Relaxed structures: Pm-3m HoMg(110) on Fd-3m TiW(110) [bcc (110)]

3 cells of HoMg(110) on 2 of TiW(110), with [1-11] along [001]; the film is strained by −2.7% and −2.7% in the plane and +1.2% along its normal. The learned potential PET-MAD placed the film on the substrate, for up to three pairs of terminations. DFT then relaxed up to 6 Å on each side of the interface, with the rest of the substrate held and the rest of the film rigid, and the same atoms of each slab alone.

The interface (15 Ho, 15 Mg, 24 Ti and 24 W atoms), relaxed in r2SCAN+rVV10:
78
Lattice="0 6.3411 0 -8.9677 0 0 0 0 38.4" pbc="T T F"
Ti -6.725 3.147 6.822
Ti -2.241 3.147 6.822
Ti -4.483 4.777 6.825
Ti 0.001 4.777 6.825
W -6.725 0.003 7.003
W -2.241 0.003 7.003
W -4.484 1.574 7.008
W 0 1.574 7.008
Ti -6.726 1.586 9.106
Ti -2.243 1.586 9.106
W -4.485 3.178 9.066
W -0.001 3.178 9.066
W -6.726 4.745 9.066
W -2.242 4.745 9.066
Ti -4.485 6.337 9.107
Ti -0.001 6.337 9.107
W -6.726 0 11.327
W -2.242 0 11.327
W -4.484 1.585 11.327
W 0 1.585 11.327
Ti -6.726 3.171 11.327
Ti -2.242 3.171 11.327
Ti -4.484 4.756 11.327
Ti 0 4.756 11.327
Ti -8.955 0.002 13.564
Ti -4.48 0.001 13.569
Ti -6.719 1.573 13.576
Ti -2.236 1.578 13.572
W -8.958 3.165 13.562
W -4.481 3.162 13.56
W -6.714 4.755 13.563
W -2.235 4.761 13.558
W -8.963 1.58 15.799
W -4.474 1.555 15.806
Ti -6.708 3.156 15.774
Ti -2.234 3.157 15.769
Ti -4.457 4.745 15.797
Ti -8.961 4.769 15.782
W -6.705 6.33 15.812
W -2.23 6.337 15.79
W -2.226 4.679 17.947
Ti -6.701 1.639 17.999
Ti -2.189 1.618 17.967
W -4.492 3.143 17.983
W -8.93 3.272 17.96
W -6.724 4.688 17.967
Ti -8.932 6.329 18.037
Ti -4.496 6.246 18.087
Mg -6.591 0 20.54
Mg -0.41 1.866 20.504
Mg -3.745 4.498 20.522
Ho -6.568 3.215 20.635
Ho -0.653 5.048 20.642
Ho -3.576 1.35 20.678
Mg -2.068 0.012 23.289
Ho -8.051 1.046 23.316
Ho -2.079 3.185 23.316
Ho -5.055 5.35 23.308
Mg -5.099 2.18 23.368
Mg -8.03 4.231 23.352
Mg -6.565 0.021 25.986
Ho -3.576 1.078 25.986
Mg -0.587 2.135 25.986
Ho -6.565 3.192 25.986
Mg -3.576 4.248 25.986
Ho -0.587 5.305 25.986
Mg -2.082 0.022 28.647
Mg -5.072 2.136 28.647
Mg -8.061 4.25 28.647
Ho -8.064 1.077 28.756
Ho -2.086 3.191 28.756
Ho -5.075 5.304 28.756
Ho -3.58 1.078 31.302
Ho -6.57 3.192 31.302
Ho -0.591 5.305 31.302
Mg -6.57 0.023 31.48
Mg -0.592 2.136 31.48
Mg -3.581 4.25 31.48

The strained slab of Pm-3m HoMg(110) alone (15 Ho and 15 Mg atoms), relaxed in r2SCAN+rVV10:
30
Lattice="0 6.3411 0 -8.9677 0 0 0 0 24" pbc="T T F"
Mg -0.541 2.098 6.502
Mg -3.53 4.212 6.502
Mg -6.52 6.326 6.502
Ho -3.53 1.041 6.863
Ho -6.52 3.155 6.863
Ho -0.541 5.269 6.863
Ho -8.014 1.042 9.226
Ho -2.036 3.155 9.226
Ho -5.025 5.269 9.226
Mg -5.025 2.099 9.429
Mg -8.014 4.212 9.429
Mg -2.036 6.326 9.429
Ho -3.53 1.042 12.002
Mg -0.541 2.098 12.002
Ho -6.519 3.155 12.002
Mg -3.53 4.212 12.002
Ho -0.541 5.269 12.002
Mg -6.519 6.326 12.002
Mg -5.026 2.099 14.662
Mg -8.015 4.213 14.662
Mg -2.036 6.327 14.662
Ho -8.018 1.041 14.771
Ho -2.04 3.154 14.771
Ho -5.029 5.268 14.771
Ho -3.535 1.042 17.318
Ho -6.524 3.155 17.318
Ho -0.545 5.269 17.318
Mg -0.546 2.1 17.496
Mg -3.535 4.213 17.496
Mg -6.524 6.327 17.496
